Crystal record: Cu3PAs (Pmm2)

The formula and the starting structure were drawn at random, so another structure may well be more stable.

How was it computed?
We optimised the atoms and lattice with plane-wave PBEsol in VASP, keeping the symmetry. For comparison we relaxed it with the machine-learned potential PET-OMat-S.

Computing times, on virtual CPUs of a shared server
Method | k-points | One run
PBEsol (VASP) | 10×10×7 | not given
SCAN (GPAW) | 10×10×7 | 3.1 min on 8 CPUs
PET-OMat-S | n/a | under 1 s on 1 CPU
One run is the wall time to compute the 5-atom cell from scratch, at fixed geometry with those k-points, plus any analysis of its bands, orbitals and charges, which differs between methods.

The density of states is a broadened average over interpolated bands, and can be 20% or more from the value at the Fermi level itself. The formation energy's elemental references include orthorhombic P.

Where are the atoms?
data_Cu3PAs
_symmetry_space_group_name_H-M 'Pmm2'
_symmetry_Int_Tables_number 25
_cell_length_a 3.743
_cell_length_b 3.851
_cell_length_c 5.468
_cell_angle_alpha 90
_cell_angle_beta 90
_cell_angle_gamma 90
loop_
_atom_site_label
_atom_site_fract_x
_atom_site_fract_y
_atom_site_fract_z
P1 0 0.5 0.383
Cu1 0.5 0.5 0.1349
Cu2 0 0 0.1499
Cu3 0.5 0.5 0.6131
As1 0.5 0 0.8631

What does the calculation predict?
Property | Method and value
Formation energy (eV/atom) | PBEsol gives 0.074, PET-OMat-S gives 0.081
Volume per atom (Å³) | PBEsol gives 15.76, PET-OMat-S gives 16.37
Bulk modulus (GPa) | PET-OMat-S gives 86
Density of states at E_F (states/eV per atom) | PBEsol gives 0.48
Shear modulus (GPa) | PET-OMat-S gives 19
Highest phonon at Γ (cm⁻¹) | PET-OMat-S gives 343

It has no band gap in PBEsol.

What is known of its stability?
At 0 K, local-orbital PBE in the program SIESTA finds no imaginary vibration at the zone centre. In PBEsol it is unstable against its elements.